Relaxed surfaces of Mg7In2 (C2/m)

Miller indices refer to the conventional cell with roughly a = 10.0 Å, b = 4.5 Å, c = 9.5 Å, beta = 108.4°. A slab's termination, or an adsorbate's site, needn't be the most stable one. Unless it was free, the lattice is the bulk crystal's, which may come from another functional.

A (310) slab (6 In and 21 Mg atoms), relaxed in RPBE:
27
Lattice="8.557 0 0 -1.7669 9.4719 0 0 0 19.6577" pbc="T T F"
Mg 8.538 0.011 7.132
Mg 5.496 1.055 7.149
Mg 7.934 3.161 7.107
Mg 1.858 5.276 7.14
Mg -1.171 6.32 7.136
In 2.454 2.104 7.183
Mg 4.906 4.239 7.172
In 4.293 7.384 7.171
Mg 1.246 8.428 7.152
Mg 1.832 0.374 9.85
In 7.346 1.423 9.811
Mg 4.272 2.461 9.818
Mg 1.241 3.529 9.833
Mg 6.754 4.571 9.824
Mg 3.722 5.64 9.84
In 0.648 6.677 9.847
Mg 6.163 7.727 9.808
Mg 3.114 8.786 9.829
In 3.701 0.716 12.487
Mg 0.608 1.781 12.522
Mg 6.137 2.825 12.518
Mg 3.089 3.862 12.485
In 5.541 5.997 12.475
Mg 2.499 7.046 12.509
Mg -0.543 8.089 12.526
Mg 4.981 9.144 12.506
Mg 0.06 4.939 12.551

A (310) slab with H added as an adsorbate (1 H, 6 In and 21 Mg atoms), relaxed in RPBE with the first 18 atoms held:
28
Lattice="8.557 0 0 -1.7669 9.4719 0 0 0 19.6577" pbc="T T F"
Mg 8.538 0.011 5.882
Mg 5.496 1.055 5.899
In 2.454 2.104 5.933
Mg 7.934 3.161 5.857
Mg 4.906 4.239 5.922
Mg 1.858 5.276 5.89
Mg -1.171 6.32 5.886
In 4.293 7.384 5.921
Mg 1.246 8.428 5.902
Mg 1.832 0.374 8.6
In 7.346 1.423 8.561
Mg 4.272 2.461 8.568
Mg 1.241 3.529 8.583
Mg 6.754 4.571 8.574
Mg 3.722 5.64 8.59
In 0.648 6.677 8.597
Mg 6.163 7.727 8.558
Mg 3.114 8.786 8.579
In 3.702 0.766 11.204
Mg 3.098 3.841 11.199
Mg 2.486 7.078 11.245
Mg 0.6 1.8 11.304
Mg 6.15 2.852 11.282
Mg 0.048 4.949 11.283
In 5.483 6.024 11.251
Mg -0.569 8.104 11.298
Mg 4.98 9.149 11.287
H 0.675 6.716 12.102

A (310) slab with H added as an adsorbate (1 H, 6 In and 21 Mg atoms), relaxed in RPBE with the first 18 atoms held:
28
Lattice="8.557 0 0 -1.7669 9.4719 0 0 0 19.6577" pbc="T T F"
Mg 8.538 0.011 5.882
Mg 5.496 1.055 5.899
In 2.454 2.104 5.933
Mg 7.934 3.161 5.857
Mg 4.906 4.239 5.922
Mg 1.858 5.276 5.89
Mg -1.171 6.32 5.886
In 4.293 7.384 5.921
Mg 1.246 8.428 5.902
Mg 1.832 0.374 8.6
In 7.346 1.423 8.561
Mg 4.272 2.461 8.568
Mg 1.241 3.529 8.583
Mg 6.754 4.571 8.574
Mg 3.722 5.64 8.59
In 0.648 6.677 8.597
Mg 6.163 7.727 8.558
Mg 3.114 8.786 8.579
Mg 6.088 2.879 11.236
Mg 3.045 3.872 11.227
In 5.505 6.036 11.236
Mg 4.956 9.169 11.223
In 3.683 0.759 11.251
Mg 0.574 1.811 11.269
Mg 0.005 4.958 11.284
Mg 2.46 7.089 11.291
Mg -0.571 8.118 11.275
H 8.527 0.05 12.019

A (310) slab with H added as an adsorbate (1 H, 6 In and 21 Mg atoms), relaxed in RPBE with the first 18 atoms held:
28
Lattice="8.557 0 0 -1.7669 9.4719 0 0 0 19.6577" pbc="T T F"
Mg 8.538 0.011 5.882
Mg 5.496 1.055 5.899
In 2.454 2.104 5.933
Mg 7.934 3.161 5.857
Mg 4.906 4.239 5.922
Mg 1.858 5.276 5.89
Mg -1.171 6.32 5.886
In 4.293 7.384 5.921
Mg 1.246 8.428 5.902
Mg 1.832 0.374 8.6
In 7.346 1.423 8.561
Mg 4.272 2.461 8.568
Mg 1.241 3.529 8.583
Mg 6.754 4.571 8.574
Mg 3.722 5.64 8.59
In 0.648 6.677 8.597
Mg 6.163 7.727 8.558
Mg 3.114 8.786 8.579
H 3.053 3.902 9.359
In 3.7 0.749 11.223
Mg 0.575 1.793 11.296
Mg 6.132 2.848 11.271
Mg 0.042 4.968 11.298
In 5.53 6.018 11.274
Mg 2.465 7.08 11.286
Mg -0.567 8.103 11.293
Mg 4.981 9.145 11.27
Mg 3.056 3.877 11.368

A (11-3) slab (6 In and 21 Mg atoms), relaxed in RPBE:
27
Lattice="5.5928 0 0 2.8574 14.5681 0 0 0 19.6216" pbc="T T F"
In 3.682 0.012 7.115
Mg 0.898 1.649 7.118
Mg 3.679 3.264 7.107
Mg 6.492 4.87 7.129
In 3.736 6.499 7.138
Mg 6.513 8.111 7.127
Mg 3.706 9.736 7.112
Mg 6.494 11.346 7.109
Mg 3.726 12.983 7.158
Mg 1.834 0.008 9.813
Mg 4.627 1.644 9.803
In 1.83 3.265 9.818
Mg 4.636 4.887 9.811
Mg 1.843 6.494 9.811
Mg 4.643 8.1 9.81
In 7.448 9.723 9.804
Mg 4.651 11.344 9.819
Mg 7.445 12.98 9.808
Mg 5.553 0.005 12.464
Mg 2.785 1.642 12.513
Mg 5.572 3.251 12.51
Mg 2.766 4.877 12.495
In 5.543 6.489 12.484
Mg 2.786 8.118 12.492
Mg 5.6 9.724 12.514
Mg 2.788 11.339 12.504
In 5.596 12.976 12.507

A (11-3) slab with H added as an adsorbate (1 H, 6 In and 21 Mg atoms), relaxed in RPBE with the first 18 atoms held:
28
Lattice="5.5928 0 0 -2.7353 14.5681 0 0 0 19.6216" pbc="T T F"
In 3.682 0.012 5.865
Mg 0.898 1.649 5.868
Mg 3.679 3.264 5.857
Mg 0.9 4.87 5.879
In 3.736 6.499 5.888
Mg 0.92 8.111 5.877
Mg 3.706 9.736 5.862
Mg 0.901 11.346 5.859
Mg -1.867 12.983 5.908
Mg 1.834 0.008 8.563
Mg 4.627 1.644 8.553
In 1.83 3.265 8.568
Mg 4.636 4.887 8.561
Mg 1.843 6.494 8.561
Mg -0.95 8.1 8.56
In 1.855 9.723 8.554
Mg -0.942 11.344 8.569
Mg 1.852 12.98 8.558
In -0.052 6.501 11.202
Mg 2.738 8.101 11.248
In -0.013 12.975 11.229
Mg 2.796 14.564 11.216
Mg 2.769 1.645 11.264
Mg -0.033 3.243 11.282
Mg 2.76 4.884 11.255
Mg -0.099 9.726 11.253
Mg 2.739 11.355 11.257
H 3.625 9.734 12.052

A (11-3) slab with H added as an adsorbate (1 H, 6 In and 21 Mg atoms), relaxed in RPBE with the first 18 atoms held:
28
Lattice="5.5928 0 0 -2.7353 14.5681 0 0 0 19.6216" pbc="T T F"
In 3.682 0.012 5.865
Mg 0.898 1.649 5.868
Mg 3.679 3.264 5.857
Mg 0.9 4.87 5.879
In 3.736 6.499 5.888
Mg 0.92 8.111 5.877
Mg 3.706 9.736 5.862
Mg 0.901 11.346 5.859
Mg -1.867 12.983 5.908
Mg 1.834 0.008 8.563
Mg 4.627 1.644 8.553
In 1.83 3.265 8.568
Mg 4.636 4.887 8.561
Mg 1.843 6.494 8.561
Mg -0.95 8.1 8.56
In 1.855 9.723 8.554
Mg -0.942 11.344 8.569
Mg 1.852 12.98 8.558
Mg 5.545 0.016 11.241
In -0.047 6.469 11.205
Mg 2.801 8.095 11.243
Mg 0.076 9.729 11.225
Mg 2.818 11.382 11.25
In -0.008 13.031 11.249
Mg 2.792 1.662 11.267
Mg -0.011 3.243 11.282
Mg 2.777 4.874 11.281
H 1.918 9.749 12.086

A (11-3) slab with H added as an adsorbate (1 H, 6 In and 21 Mg atoms), relaxed in RPBE with the first 18 atoms held:
28
Lattice="5.5928 0 0 -2.7353 14.5681 0 0 0 19.6216" pbc="T T F"
In 3.682 0.012 5.865
Mg 0.898 1.649 5.868
Mg 3.679 3.264 5.857
Mg 0.9 4.87 5.879
In 3.736 6.499 5.888
Mg 0.92 8.111 5.877
Mg 3.706 9.736 5.862
Mg 0.901 11.346 5.859
Mg -1.867 12.983 5.908
Mg 1.834 0.008 8.563
Mg 4.627 1.644 8.553
In 1.83 3.265 8.568
Mg 4.636 4.887 8.561
Mg 1.843 6.494 8.561
Mg -0.95 8.1 8.56
In 1.855 9.723 8.554
Mg -0.942 11.344 8.569
Mg 1.852 12.98 8.558
H 5.567 0.034 9.331
In -0.024 6.517 11.227
In 0.014 13 11.217
Mg 5.556 0.034 11.346
Mg 2.798 1.69 11.261
Mg -0.008 3.278 11.274
Mg 2.789 4.914 11.254
Mg 2.802 8.114 11.26
Mg 0.024 9.731 11.29
Mg 2.8 11.341 11.25
